Relaxed structures from a DFT study of the etch step (*N)2(*NH)Ti(NH2) + HF(g) + H2O(g) → (*N)2(*NH)TiF + H2O(g) + NH3(g) (HF replacing NH2, with H2O as the proton's relay; Ti in place of the reacting Si atom) on β-Si3N4(0001) with 6.0 NH2 and 6.0 NH per nm²

They can include metastable forms, forms that only their symmetry keeps from distorting, and reference structures, such as a clean host or a free molecule. Many lattices were held, and may come from another functional. Learned potentials proposed many of the starting structures, and made any amorphous part.

A slab (1 F, 48 H, 69 N, 1 O, 44 Si and 1 Ti atoms), relaxed in r2SCAN+rVV10 with the first 60 atoms held:
164
Lattice="13.1581 0 0 -6.5791 11.3953 0 0 0 25" pbc="T T F"
H 10.907 0.976 6
H 6.859 1.361 6
H 1.971 1.461 6
H 4.328 4.775 6
H 0.28 5.159 6
H 8.55 5.26 6
H -2.251 8.573 6
H 6.859 8.958 6
H 1.971 9.058 6
H 4.546 1.866 6.36
H -0.657 2.727 6.36
H 9.269 3.005 6.359
H -2.033 5.664 6.36
H 5.922 6.525 6.36
H 2.689 6.803 6.359
H 4.546 9.463 6.36
H -0.657 10.323 6.36
H -3.89 10.602 6.359
N 8.772 0 7.197
Si 10.487 0.212 7.197
Si 7.731 1.379 7.197
Si 1.52 2.207 7.197
N -0.203 2.392 7.197
N 4.609 2.426 7.197
N 8.752 2.779 7.197
N 2.193 3.798 7.197
Si 3.908 4.011 7.197
Si 1.152 5.177 7.197
Si 8.099 6.006 7.197
N -1.97 6.225 7.197
N 6.376 6.191 7.197
N 2.173 6.577 7.197
N -4.386 7.597 7.197
Si -2.672 7.809 7.197
Si 7.731 8.975 7.197
Si 1.52 9.804 7.197
N -0.203 9.989 7.197
N 4.609 10.023 7.197
N -4.406 10.375 7.197
N 4.386 0 8.649
N 10.985 1.02 8.649
N 1.97 1.372 8.649
N 6.783 1.406 8.649
Si 5.059 1.591 8.649
Si -1.152 2.42 8.649
Si 9.251 3.586 8.649
N -2.193 3.799 8.649
N 4.406 4.818 8.649
N 0.203 5.205 8.649
N 8.549 5.171 8.649
Si -1.52 5.389 8.649
Si 5.427 6.218 8.649
Si 2.672 7.384 8.649
N 4.386 7.597 8.649
N -2.173 8.617 8.649
N 1.97 8.969 8.649
N 6.782 9.003 8.649
Si 5.059 9.188 8.649
Si -1.152 10.017 8.649
Si -3.908 11.183 8.649
N 8.769 0.016 10.142
Si 10.494 0.21 10.107
Si 7.729 1.405 10.111
Si 1.512 2.215 10.092
N -0.216 2.394 10.101
N 4.608 2.411 10.097
N 8.758 2.802 10.103
N 2.196 3.807 10.134
Si 3.914 4.004 10.107
Si 1.159 5.194 10.11
Si 8.084 5.999 10.103
N -1.959 6.208 10.096
N 6.36 6.189 10.094
N 2.181 6.598 10.1
N 8.77 7.585 10.133
Si -2.668 7.791 10.098
Si 7.735 8.969 10.097
Si 1.515 9.814 10.099
N -0.209 9.984 10.088
N 4.613 10.015 10.093
N -4.376 10.34 10.069
N 2.003 1.323 11.454
Si 5.039 1.565 11.548
N -2.169 8.597 11.55
Si -1.148 9.985 11.543
Si -3.89 11.159 11.505
N 10.995 1.009 11.566
N 6.772 1.445 11.574
Si -1.136 2.406 11.581
Si 9.261 3.611 11.563
N 4.426 4.795 11.568
N 0.224 5.227 11.568
N 8.542 5.183 11.562
Si -1.495 5.389 11.564
Si 5.418 6.212 11.557
Si 2.667 7.415 11.559
N 4.388 7.604 11.645
N 1.959 8.992 11.556
N 6.798 9.039 11.557
Si 5.075 9.193 11.556
N -2.178 11.36 11.619
N -2.176 3.798 11.663
N 4.371 2.372 12.926
N 8.753 2.742 12.946
N -2.022 6.264 12.934
N 6.439 6.256 12.923
N -0.153 10.008 12.931
N 4.552 10.057 12.938
N -4.423 10.394 12.946
Si 10.47 0.236 13.026
Si 7.723 1.383 13.022
N -0.117 2.373 12.972
Si 8.13 6.042 13.014
N 2.155 6.576 12.953
Si -2.676 7.836 13.019
Si 7.723 9.002 13.025
Si 1.541 9.811 13.025
Si 3.916 4.046 13.053
Si 1.131 5.203 13.053
N 8.758 0.014 13.189
Ti 1.746 2.067 13.183
N 2.219 3.89 13.235
N -4.383 7.64 13.179
H 9.518 2.674 13.621
H -0.415 3.098 13.64
H -2.418 5.632 13.631
H 2.906 6.534 13.643
H 6.092 6.93 13.606
H 4.142 9.419 13.621
H -3.667 10.345 13.631
H -0.559 10.608 13.644
H 4.74 1.943 13.771
N 10.9 1.141 14.429
N 6.711 1.413 14.442
N 4.496 4.83 14.443
N 0.127 5.098 14.435
N 8.689 5.215 14.423
N -2.23 8.739 14.429
N 6.726 8.931 14.429
N 2.097 9.002 14.442
H 8.415 4.25 14.542
H 5.454 5.141 14.492
H 11.871 1.386 14.568
H -0.562 5.81 14.619
H 1.794 8.054 14.614
H -1.24 8.852 14.603
H 6.041 9.66 14.572
H 6.426 2.335 14.757
H 1.539 0.423 15.148
N 1.997 1.329 15.057
H 7.114 0.922 15.231
H 10.456 0.847 15.289
H 4.076 4.642 15.349
H 0.521 4.692 15.276
H 8.612 5.734 15.288
H -2.705 8.427 15.267
H 7.19 8.67 15.288
H 2.106 9.556 15.288
H 2.958 1.181 15.359
H 1.481 2.393 16.042
O 1.224 3.211 16.667
H 2.506 3.854 16.976
F 3.393 4.269 17.118
H 0.822 2.847 17.461

A slab (1 F, 48 H, 69 N, 1 O, 44 Si and 1 Ti atoms), relaxed in r2SCAN+rVV10 with the first 60 atoms held:
164
Lattice="13.1581 0 0 -6.5791 11.3953 0 0 0 25" pbc="T T F"
H 10.907 0.976 6
H 6.859 1.361 6
H 1.971 1.461 6
H 4.328 4.775 6
H 0.28 5.159 6
H 8.55 5.26 6
H -2.251 8.573 6
H 6.859 8.958 6
H 1.971 9.058 6
H 4.546 1.866 6.36
H -0.657 2.727 6.36
H 9.269 3.005 6.359
H -2.033 5.664 6.36
H 5.922 6.525 6.36
H 2.689 6.803 6.359
H 4.546 9.463 6.36
H -0.657 10.323 6.36
H -3.89 10.602 6.359
N 8.772 0 7.197
Si 10.487 0.212 7.197
Si 7.731 1.379 7.197
Si 1.52 2.207 7.197
N -0.203 2.392 7.197
N 4.609 2.426 7.197
N 8.752 2.779 7.197
N 2.193 3.798 7.197
Si 3.908 4.011 7.197
Si 1.152 5.177 7.197
Si 8.099 6.006 7.197
N -1.97 6.225 7.197
N 6.376 6.191 7.197
N 2.173 6.577 7.197
N -4.386 7.597 7.197
Si -2.672 7.809 7.197
Si 7.731 8.975 7.197
Si 1.52 9.804 7.197
N -0.203 9.989 7.197
N 4.609 10.023 7.197
N -4.406 10.375 7.197
N 4.386 0 8.649
N 10.985 1.02 8.649
N 1.97 1.372 8.649
N 6.783 1.406 8.649
Si 5.059 1.591 8.649
Si -1.152 2.42 8.649
Si 9.251 3.586 8.649
N -2.193 3.799 8.649
N 4.406 4.818 8.649
N 0.203 5.205 8.649
N 8.549 5.171 8.649
Si -1.52 5.389 8.649
Si 5.427 6.218 8.649
Si 2.672 7.384 8.649
N 4.386 7.597 8.649
N -2.173 8.617 8.649
N 1.97 8.969 8.649
N 6.782 9.003 8.649
Si 5.059 9.188 8.649
Si -1.152 10.017 8.649
Si -3.908 11.183 8.649
N 8.768 0.015 10.137
Si 10.493 0.207 10.105
Si 7.727 1.404 10.119
Si 1.51 2.222 10.081
N -0.215 2.4 10.098
N 4.61 2.408 10.105
N 8.756 2.803 10.103
N 2.196 3.808 10.131
Si 3.917 4 10.104
Si 1.158 5.195 10.107
Si 8.086 6 10.103
N -1.961 6.21 10.097
N 6.361 6.19 10.094
N 2.18 6.596 10.098
N 8.771 7.587 10.131
Si -2.667 7.794 10.099
Si 7.735 8.969 10.098
Si 1.515 9.814 10.098
N -0.209 9.984 10.087
N 4.615 10.014 10.093
N -4.373 10.341 10.072
N 1.997 1.321 11.443
N 1.966 8.987 11.549
Si -1.141 9.988 11.549
Si -3.879 11.157 11.505
N 11.003 1.007 11.559
N 6.778 1.446 11.584
Si 5.052 1.574 11.573
Si -1.147 2.408 11.569
Si 9.25 3.609 11.568
N 4.418 4.799 11.559
N 0.215 5.222 11.565
N 8.546 5.19 11.562
Si -1.504 5.39 11.563
Si 5.418 6.211 11.556
Si 2.67 7.413 11.556
N 4.391 7.604 11.644
N -2.168 8.601 11.551
N 6.803 9.046 11.561
Si 5.078 9.194 11.558
N -2.174 11.367 11.629
N -2.182 3.799 11.664
N 4.385 2.392 12.938
N 8.742 2.744 12.949
N 6.436 6.246 12.923
N -2.015 6.263 12.944
N 2.157 6.568 12.949
N -0.145 10.002 12.934
N 4.568 10.058 12.942
Si 10.476 0.236 13.021
N -0.115 2.377 12.958
Si 3.907 4.052 13.039
Si 1.13 5.202 13.038
Si 8.127 6.046 13.015
Si -2.671 7.838 13.022
Si 7.726 9.012 13.03
Si 1.552 9.815 13.015
N -4.42 10.422 12.966
Si 7.718 1.378 13.052
Ti 1.729 2.057 13.146
N 8.776 0.012 13.165
N 2.202 3.87 13.209
N -4.38 7.647 13.176
H 9.492 2.709 13.641
H -0.403 3.107 13.625
H -2.427 5.632 13.633
H 2.92 6.503 13.626
H 6.069 6.887 13.626
H 4.137 9.425 13.618
H -3.628 10.308 13.607
H -0.49 10.69 13.606
H 4.531 1.968 13.861
N 10.908 1.143 14.422
N 4.389 4.932 14.423
N 8.683 5.22 14.426
N -2.245 8.764 14.415
N 6.741 8.949 14.44
N 2.123 9.001 14.427
N 6.793 1.253 14.479
N 0.15 5.074 14.451
H 11.878 1.369 14.585
H 8.355 4.272 14.563
H 5.376 5.092 14.564
H -0.528 5.799 14.636
H 1.813 8.052 14.587
H -1.269 8.974 14.568
H 6.025 9.648 14.577
H 6.03 1.8 14.866
H 1.574 0.279 15.139
N 1.929 1.229 15.098
H 7.204 0.688 15.208
H 10.422 0.901 15.275
H 3.93 4.627 15.279
H 0.685 4.835 15.28
H 8.615 5.756 15.282
H -2.703 8.477 15.271
H 7.191 8.671 15.301
H 2.099 9.55 15.276
H 2.959 1.264 15.365
F 4.352 1.855 15.701
H 1.478 1.802 15.811
H 3.481 2.923 16.4
O 2.788 3.582 16.714
H 2.99 3.737 17.64

A slab (1 F, 48 H, 69 N, 1 O, 44 Si and 1 Ti atoms), relaxed in r2SCAN+rVV10 with the first 60 atoms held:
164
Lattice="13.1581 0 0 -6.5791 11.3953 0 0 0 25" pbc="T T F"
H 10.907 0.976 6
H 6.859 1.361 6
H 1.971 1.461 6
H 4.328 4.775 6
H 0.28 5.159 6
H 8.55 5.26 6
H -2.251 8.573 6
H 6.859 8.958 6
H 1.971 9.058 6
H 4.546 1.866 6.36
H -0.657 2.727 6.36
H 9.269 3.005 6.359
H -2.033 5.664 6.36
H 5.922 6.525 6.36
H 2.689 6.803 6.359
H 4.546 9.463 6.36
H -0.657 10.323 6.36
H -3.89 10.602 6.359
N 8.772 0 7.197
Si 10.487 0.212 7.197
Si 7.731 1.379 7.197
Si 1.52 2.207 7.197
N -0.203 2.392 7.197
N 4.609 2.426 7.197
N 8.752 2.779 7.197
N 2.193 3.798 7.197
Si 3.908 4.011 7.197
Si 1.152 5.177 7.197
Si 8.099 6.006 7.197
N -1.97 6.225 7.197
N 6.376 6.191 7.197
N 2.173 6.577 7.197
N -4.386 7.597 7.197
Si -2.672 7.809 7.197
Si 7.731 8.975 7.197
Si 1.52 9.804 7.197
N -0.203 9.989 7.197
N 4.609 10.023 7.197
N -4.406 10.375 7.197
N 4.386 0 8.649
N 10.985 1.02 8.649
N 1.97 1.372 8.649
N 6.783 1.406 8.649
Si 5.059 1.591 8.649
Si -1.152 2.42 8.649
Si 9.251 3.586 8.649
N -2.193 3.799 8.649
N 4.406 4.818 8.649
N 0.203 5.205 8.649
N 8.549 5.171 8.649
Si -1.52 5.389 8.649
Si 5.427 6.218 8.649
Si 2.672 7.384 8.649
N 4.386 7.597 8.649
N -2.173 8.617 8.649
N 1.97 8.969 8.649
N 6.782 9.003 8.649
Si 5.059 9.188 8.649
Si -1.152 10.017 8.649
Si -3.908 11.183 8.649
Si 10.5 0.201 10.102
Si 7.745 1.382 10.095
Si 1.507 2.21 10.114
N -0.22 2.394 10.097
N 4.621 2.418 10.091
N 8.754 2.795 10.094
N 2.195 3.797 10.132
Si 3.912 4.003 10.104
Si 1.158 5.183 10.104
Si 8.08 6.008 10.098
N -1.956 6.218 10.095
N 6.356 6.193 10.097
N 2.178 6.589 10.094
N 8.769 7.593 10.13
Si -2.669 7.8 10.1
Si 7.735 8.979 10.101
Si 1.511 9.801 10.102
N -0.214 9.985 10.092
N 4.623 10.011 10.097
N -4.378 10.358 10.086
N 2.202 11.391 10.127
N 1.955 1.331 11.524
N 6.804 1.39 11.541
Si 5.09 1.593 11.542
Si 9.234 3.615 11.548
Si -3.891 11.178 11.531
N 4.399 0.001 11.644
N 10.99 1.013 11.557
Si -1.165 2.428 11.557
N 10.95 3.812 11.645
N 4.391 4.814 11.556
N 0.214 5.193 11.558
N 8.532 5.192 11.555
Si -1.501 5.392 11.557
Si 5.407 6.207 11.56
Si 2.663 7.387 11.562
N -2.181 8.614 11.553
N 1.952 8.965 11.555
N 6.8 9.039 11.565
Si 5.074 9.192 11.565
Si -1.156 10.006 11.552
N 4.384 7.604 11.658
N 4.641 2.489 12.91
N 8.713 2.738 12.922
N 6.423 6.225 12.935
N -2.009 6.269 12.937
N 2.16 6.5 12.936
N -0.161 10 12.94
N 4.566 10.069 12.948
Si 10.457 0.239 13.013
Si 7.712 1.354 13.01
N -0.198 2.45 12.96
Si 3.897 4.02 13.028
Si 1.152 5.109 13.022
Si 8.117 6.039 13.009
Si -2.674 7.84 13.02
Si 7.723 9 13.033
Si 1.533 9.793 13.016
N -4.436 10.415 12.98
N 2.199 3.756 13.214
N -4.383 7.635 13.179
N 2.179 11.386 13.173
Ti 1.597 1.92 13.305
H -0.459 3.212 13.598
H -2.395 5.636 13.637
H 2.921 6.449 13.617
H 6.069 6.887 13.625
H 4.126 9.435 13.618
H -0.509 10.673 13.623
H 4.362 1.875 13.671
H 9.405 2.81 13.661
H -3.671 10.356 13.657
N 6.738 1.289 14.435
H 11.49 1.893 14.386
N 4.324 4.917 14.438
N 0.151 5.035 14.434
N 8.674 5.2 14.423
N -2.247 8.744 14.429
N 6.726 8.9 14.435
N 2.108 8.963 14.416
N 10.898 1.078 14.468
H 6.115 2.056 14.642
H 8.251 4.296 14.589
H 5.298 5.114 14.617
H -0.471 5.813 14.609
H 1.813 8.005 14.551
H -1.267 8.935 14.585
H 5.997 9.583 14.583
F 2.955 1.518 14.689
H 12.809 0.575 14.99
N 0.633 0.846 15.078
H 10.147 1.226 15.128
H 1.207 0.027 15.243
H 7.196 0.938 15.264
H 3.817 4.648 15.274
H 0.66 4.76 15.268
H 8.647 5.764 15.263
H -2.706 8.441 15.277
H 7.175 8.615 15.293
H 2.084 9.492 15.277
H 0.729 1.46 15.884
H 2.628 2.691 15.872
O 2.237 3.34 16.497
H 2.591 3.103 17.358

A slab (1 F, 48 H, 69 N, 1 O, 44 Si and 1 Ti atoms), relaxed in r2SCAN+rVV10 with the first 60 atoms held:
164
Lattice="13.1581 0 0 -6.5791 11.3953 0 0 0 25" pbc="T T F"
H 10.907 0.976 6
H 6.859 1.361 6
H 1.971 1.461 6
H 4.328 4.775 6
H 0.28 5.159 6
H 8.55 5.26 6
H -2.251 8.573 6
H 6.859 8.958 6
H 1.971 9.058 6
H 4.546 1.866 6.36
H -0.657 2.727 6.36
H 9.269 3.005 6.359
H -2.033 5.664 6.36
H 5.922 6.525 6.36
H 2.689 6.803 6.359
H 4.546 9.463 6.36
H -0.657 10.323 6.36
H -3.89 10.602 6.359
N 8.772 0 7.197
Si 10.487 0.212 7.197
Si 7.731 1.379 7.197
Si 1.52 2.207 7.197
N -0.203 2.392 7.197
N 4.609 2.426 7.197
N 8.752 2.779 7.197
N 2.193 3.798 7.197
Si 3.908 4.011 7.197
Si 1.152 5.177 7.197
Si 8.099 6.006 7.197
N -1.97 6.225 7.197
N 6.376 6.191 7.197
N 2.173 6.577 7.197
N -4.386 7.597 7.197
Si -2.672 7.809 7.197
Si 7.731 8.975 7.197
Si 1.52 9.804 7.197
N -0.203 9.989 7.197
N 4.609 10.023 7.197
N -4.406 10.375 7.197
N 4.386 0 8.649
N 10.985 1.02 8.649
N 1.97 1.372 8.649
N 6.783 1.406 8.649
Si 5.059 1.591 8.649
Si -1.152 2.42 8.649
Si 9.251 3.586 8.649
N -2.193 3.799 8.649
N 4.406 4.818 8.649
N 0.203 5.205 8.649
N 8.549 5.171 8.649
Si -1.52 5.389 8.649
Si 5.427 6.218 8.649
Si 2.672 7.384 8.649
N 4.386 7.597 8.649
N -2.173 8.617 8.649
N 1.97 8.969 8.649
N 6.782 9.003 8.649
Si 5.059 9.188 8.649
Si -1.152 10.017 8.649
Si -3.908 11.183 8.649
N 8.771 -0.001 10.128
Si 10.491 0.2 10.098
Si 7.739 1.389 10.1
Si 1.514 2.209 10.116
N -0.215 2.389 10.097
N 4.618 2.417 10.092
N 8.758 2.794 10.095
N 2.196 3.803 10.136
Si 3.913 4.003 10.103
Si 1.159 5.187 10.106
Si 8.086 6.004 10.1
N -1.956 6.213 10.096
N 6.362 6.192 10.091
N 2.176 6.593 10.096
N 8.773 7.591 10.13
Si -2.665 7.797 10.102
Si 7.737 8.978 10.099
Si 1.504 9.805 10.101
N -0.22 9.987 10.095
N 4.617 10.012 10.092
N -4.389 10.367 10.088
N 1.976 1.365 11.536
Si 5.074 1.584 11.544
Si 5.418 6.217 11.55
Si -3.913 11.189 11.54
N 10.981 1.004 11.553
N 6.794 1.411 11.552
Si -1.159 2.402 11.554
Si 9.247 3.604 11.555
N -2.191 3.797 11.647
N 4.412 4.813 11.554
N 0.217 5.208 11.569
N 8.534 5.179 11.556
Si -1.506 5.385 11.557
Si 2.668 7.404 11.555
N 4.385 7.603 11.641
N -2.174 8.604 11.555
N 1.95 8.976 11.556
N 6.793 9.014 11.551
Si 5.076 9.188 11.552
Si -1.165 10.005 11.555
N -2.193 11.392 11.645
N 4.58 2.47 12.916
N 8.747 2.729 12.937
N 6.425 6.236 12.928
N -2.03 6.253 12.935
N 2.18 6.534 12.941
N -0.163 10.011 12.939
N 4.559 10.053 12.934
N -4.472 10.381 12.945
Si 10.462 0.225 13.009
Si 7.717 1.367 13.015
N -0.182 2.385 12.959
Si 3.934 4.046 13.031
Si 1.151 5.166 13.027
Si 8.118 6.027 13.011
Si -2.684 7.836 13.023
Si 7.711 8.979 13.022
Si 1.53 9.805 13.017
N 8.76 0.001 13.18
N 2.226 3.833 13.234
N -4.389 7.62 13.178
Ti 1.656 2.043 13.317
H 9.499 2.685 13.625
H -0.59 3.016 13.647
H -2.47 5.624 13.609
H 2.946 6.471 13.614
H 6.088 6.921 13.607
H 4.14 9.417 13.614
H -0.522 10.669 13.63
H 4.363 1.839 13.681
H -3.8 10.461 13.706
N 10.896 1.117 14.433
N 6.727 1.317 14.438
N 4.397 4.917 14.446
N 8.678 5.193 14.418
H -0.558 5.892 14.438
N -2.234 8.718 14.433
N 6.705 8.877 14.424
N 2.1 8.983 14.427
F 2.823 1.101 14.536
H 8.361 4.24 14.543
N 0.154 5.167 14.457
H 5.378 5.156 14.511
H 11.884 1.287 14.552
H 6.154 2.127 14.636
H 1.81 8.023 14.559
H -1.253 8.906 14.586
H 6.037 9.622 14.568
H 10.476 0.753 15.279
H 7.238 1.037 15.267
H 4.088 4.454 15.297
H 0.73 5.29 15.285
H 8.599 5.723 15.277
H -2.7 8.43 15.283
H 7.2 8.653 15.277
H 2.032 9.518 15.282
N 0.822 2.395 15.543
H 0.138 3.15 15.559
H 3.51 1.898 15.842
H 0.427 1.574 15.992
H 1.621 2.677 16.109
O 3.7 2.559 16.543
H 4.208 2.09 17.209

A slab (1 F, 48 H, 69 N, 1 O, 44 Si and 1 Ti atoms), relaxed in r2SCAN+rVV10 with the first 60 atoms held:
164
Lattice="13.1581 0 0 -6.5791 11.3953 0 0 0 25" pbc="T T F"
H 10.907 0.976 6
H 6.859 1.361 6
H 1.971 1.461 6
H 4.328 4.775 6
H 0.28 5.159 6
H 8.55 5.26 6
H -2.251 8.573 6
H 6.859 8.958 6
H 1.971 9.058 6
H 4.546 1.866 6.36
H -0.657 2.727 6.36
H 9.269 3.005 6.359
H -2.033 5.664 6.36
H 5.922 6.525 6.36
H 2.689 6.803 6.359
H 4.546 9.463 6.36
H -0.657 10.323 6.36
H -3.89 10.602 6.359
N 8.772 0 7.197
Si 10.487 0.212 7.197
Si 7.731 1.379 7.197
Si 1.52 2.207 7.197
N -0.203 2.392 7.197
N 4.609 2.426 7.197
N 8.752 2.779 7.197
N 2.193 3.798 7.197
Si 3.908 4.011 7.197
Si 1.152 5.177 7.197
Si 8.099 6.006 7.197
N -1.97 6.225 7.197
N 6.376 6.191 7.197
N 2.173 6.577 7.197
N -4.386 7.597 7.197
Si -2.672 7.809 7.197
Si 7.731 8.975 7.197
Si 1.52 9.804 7.197
N -0.203 9.989 7.197
N 4.609 10.023 7.197
N -4.406 10.375 7.197
N 4.386 0 8.649
N 10.985 1.02 8.649
N 1.97 1.372 8.649
N 6.783 1.406 8.649
Si 5.059 1.591 8.649
Si -1.152 2.42 8.649
Si 9.251 3.586 8.649
N -2.193 3.799 8.649
N 4.406 4.818 8.649
N 0.203 5.205 8.649
N 8.549 5.171 8.649
Si -1.52 5.389 8.649
Si 5.427 6.218 8.649
Si 2.672 7.384 8.649
N 4.386 7.597 8.649
N -2.173 8.617 8.649
N 1.97 8.969 8.649
N 6.782 9.003 8.649
Si 5.059 9.188 8.649
Si -1.152 10.017 8.649
Si -3.908 11.183 8.649
N 8.77 0.009 10.133
Si 10.493 0.206 10.106
Si 7.735 1.399 10.106
Si 1.51 2.219 10.089
N -0.218 2.395 10.103
N 4.613 2.413 10.097
N 8.758 2.801 10.101
N 2.195 3.808 10.128
Si 3.914 4.003 10.105
Si 1.158 5.193 10.107
Si 8.084 6 10.103
N -1.96 6.21 10.097
N 6.36 6.187 10.095
N 2.18 6.596 10.098
N 8.771 7.586 10.13
Si -2.668 7.794 10.099
Si 7.736 8.969 10.098
Si 1.513 9.811 10.099
N -0.212 9.983 10.09
N 4.616 10.014 10.094
N -4.377 10.346 10.076
N 2.003 1.335 11.46
Si 5.059 1.571 11.549
Si -1.149 9.989 11.549
Si -3.888 11.164 11.513
N 10.985 1.008 11.563
N 6.783 1.432 11.563
Si -1.15 2.402 11.577
Si 9.253 3.609 11.563
N 4.418 4.798 11.565
N 0.216 5.216 11.564
N 8.539 5.184 11.562
Si -1.503 5.388 11.562
Si 5.418 6.212 11.559
Si 2.67 7.411 11.556
N 4.39 7.603 11.646
N -2.173 8.602 11.551
N 1.96 8.985 11.553
N 6.8 9.03 11.556
Si 5.078 9.194 11.558
N -2.177 11.371 11.632
N -2.183 3.797 11.664
N 4.449 2.41 12.918
N 8.747 2.74 12.946
N 6.43 6.241 12.935
N -2.017 6.265 12.937
N 2.163 6.555 12.943
N -0.151 10.003 12.935
N 4.569 10.062 12.938
Si 10.478 0.236 13.033
Si 7.725 1.373 13.016
N -0.143 2.345 12.975
Si 3.903 4.041 13.039
Si 1.135 5.185 13.033
Si 8.125 6.043 13.014
Si -2.679 7.84 13.022
Si 7.719 9.009 13.028
Si 1.546 9.81 13.019
N -4.45 10.418 12.953
N 8.763 0.008 13.176
Ti 1.7 2.032 13.186
N 2.203 3.856 13.21
N -4.386 7.642 13.175
H 9.517 2.668 13.615
H -2.414 5.637 13.637
H 2.919 6.504 13.626
H 6.086 6.923 13.614
H 4.192 9.428 13.642
H -0.533 10.634 13.636
H -0.493 2.956 13.717
H -3.742 10.433 13.687
H 4.519 1.861 13.768
N 6.715 1.352 14.433
N 8.689 5.215 14.424
N -2.235 8.735 14.43
N 6.725 8.92 14.438
N 2.107 8.992 14.431
N 10.85 1.128 14.455
H 8.4 4.252 14.534
N 4.4 4.874 14.451
N 0.153 5.131 14.458
H 5.37 5.131 14.563
H -0.485 5.906 14.587
H 1.802 8.042 14.589
H -1.251 8.886 14.603
H 6.113 9.709 14.604
H 6.275 2.23 14.682
H 11.784 1.344 14.784
F 2.279 1.373 14.829
H 10.256 0.894 15.24
H 7.178 0.97 15.249
H 3.956 4.563 15.309
H 0.716 4.981 15.289
H 8.587 5.735 15.286
H -2.722 8.456 15.272
H 7.248 8.701 15.278
H 2.104 9.54 15.281
H 2.577 2.588 15.982
H -0.865 3.443 16.037
N -0.453 2.609 16.448
O 2.678 3.33 16.616
H 0.495 2.863 16.72
H -0.966 2.414 17.301
H 3.136 2.943 17.368

A slab (1 F, 48 H, 69 N, 1 O, 44 Si and 1 Ti atoms), relaxed in r2SCAN+rVV10 with the first 60 atoms held:
164
Lattice="13.1581 0 0 -6.5791 11.3953 0 0 0 25" pbc="T T F"
H 10.907 0.976 6
H 6.859 1.361 6
H 1.971 1.461 6
H 4.328 4.775 6
H 0.28 5.159 6
H 8.55 5.26 6
H -2.251 8.573 6
H 6.859 8.958 6
H 1.971 9.058 6
H 4.546 1.866 6.36
H -0.657 2.727 6.36
H 9.269 3.005 6.359
H -2.033 5.664 6.36
H 5.922 6.525 6.36
H 2.689 6.803 6.359
H 4.546 9.463 6.36
H -0.657 10.323 6.36
H -3.89 10.602 6.359
N 8.772 0 7.197
Si 10.487 0.212 7.197
Si 7.731 1.379 7.197
Si 1.52 2.207 7.197
N -0.203 2.392 7.197
N 4.609 2.426 7.197
N 8.752 2.779 7.197
N 2.193 3.798 7.197
Si 3.908 4.011 7.197
Si 1.152 5.177 7.197
Si 8.099 6.006 7.197
N -1.97 6.225 7.197
N 6.376 6.191 7.197
N 2.173 6.577 7.197
N -4.386 7.597 7.197
Si -2.672 7.809 7.197
Si 7.731 8.975 7.197
Si 1.52 9.804 7.197
N -0.203 9.989 7.197
N 4.609 10.023 7.197
N -4.406 10.375 7.197
N 4.386 0 8.649
N 10.985 1.02 8.649
N 1.97 1.372 8.649
N 6.783 1.406 8.649
Si 5.059 1.591 8.649
Si -1.152 2.42 8.649
Si 9.251 3.586 8.649
N -2.193 3.799 8.649
N 4.406 4.818 8.649
N 0.203 5.205 8.649
N 8.549 5.171 8.649
Si -1.52 5.389 8.649
Si 5.427 6.218 8.649
Si 2.672 7.384 8.649
N 4.386 7.597 8.649
N -2.173 8.617 8.649
N 1.97 8.969 8.649
N 6.782 9.003 8.649
Si 5.059 9.188 8.649
Si -1.152 10.017 8.649
Si -3.908 11.183 8.649
N 8.769 0.013 10.136
Si 10.494 0.208 10.106
Si 7.732 1.401 10.108
Si 1.511 2.212 10.095
N -0.216 2.396 10.099
N 4.611 2.412 10.098
N 8.757 2.8 10.1
N 2.194 3.806 10.137
Si 3.913 4.003 10.108
Si 1.158 5.193 10.11
Si 8.084 5.999 10.103
N -1.959 6.21 10.095
N 6.36 6.188 10.095
N 2.18 6.597 10.099
N 8.772 7.584 10.133
Si -2.667 7.794 10.099
Si 7.737 8.969 10.097
Si 1.513 9.813 10.098
N -0.211 9.983 10.089
N 4.616 10.015 10.093
N -4.372 10.341 10.072
N 1.995 1.322 11.461
Si 5.05 1.569 11.549
Si -1.147 9.988 11.549
Si -3.892 11.162 11.511
N 10.991 1.008 11.562
N 6.779 1.439 11.568
Si -1.142 2.404 11.573
Si 9.255 3.609 11.561
N 4.421 4.797 11.568
N 0.216 5.23 11.573
N 8.537 5.182 11.562
Si -1.506 5.387 11.559
Si 5.418 6.211 11.558
Si 2.674 7.419 11.553
N 4.394 7.605 11.641
N -2.166 8.595 11.554
N 1.961 8.991 11.554
N 6.802 9.035 11.557
Si 5.08 9.195 11.556
N -2.178 11.367 11.63
N -2.182 3.797 11.656
N 4.415 2.403 12.918
N 8.753 2.739 12.945
N -2.035 6.249 12.939
N 6.428 6.237 12.934
N 2.176 6.573 12.945
N -0.149 10.009 12.935
N 4.562 10.059 12.936
Si 10.477 0.236 13.028
Si 7.725 1.379 13.02
N -0.133 2.38 12.966
Si 1.142 5.211 13.039
Si 8.121 6.035 13.017
Si -2.681 7.831 13.02
Si 7.722 9 13.027
Si 1.547 9.813 13.024
N -4.424 10.393 12.952
Si 3.912 4.052 13.054
N 8.764 0.014 13.185
Ti 1.733 2.07 13.193
N 2.213 3.891 13.236
N -4.387 7.633 13.177
H 9.517 2.678 13.621
H -2.48 5.62 13.611
H 2.937 6.523 13.623
H 6.082 6.909 13.619
H 4.165 9.424 13.629
H -3.661 10.337 13.629
H -0.531 10.643 13.633
H -0.519 3.002 13.678
H 4.585 1.886 13.774
N 10.902 1.131 14.44
N 6.715 1.373 14.437
N 8.691 5.21 14.423
H -0.575 5.926 14.44
N -2.232 8.732 14.426
N 6.727 8.92 14.433
N 2.111 9.002 14.437
N 4.422 4.845 14.473
N 0.166 5.232 14.482
H 11.879 1.295 14.642
H 8.409 4.248 14.551
H 5.372 5.137 14.631
H 1.814 8.052 14.604
H -1.245 8.893 14.575
H 6.068 9.671 14.588
H 6.318 2.266 14.707
N 2.026 1.368 15.023
H 1.936 0.37 15.181
H 7.169 0.963 15.244
H 10.402 0.87 15.28
H 3.861 4.731 15.311
H 0.776 5.44 15.274
H 8.634 5.734 15.286
H -2.677 8.409 15.276
H 7.216 8.679 15.286
H 2.113 9.551 15.285
H 2.764 1.72 15.627
H -0.015 3.657 15.681
H 0.831 2.348 15.884
O 0.358 3.081 16.382
H 1.522 3.927 16.663
F 2.299 4.554 16.705
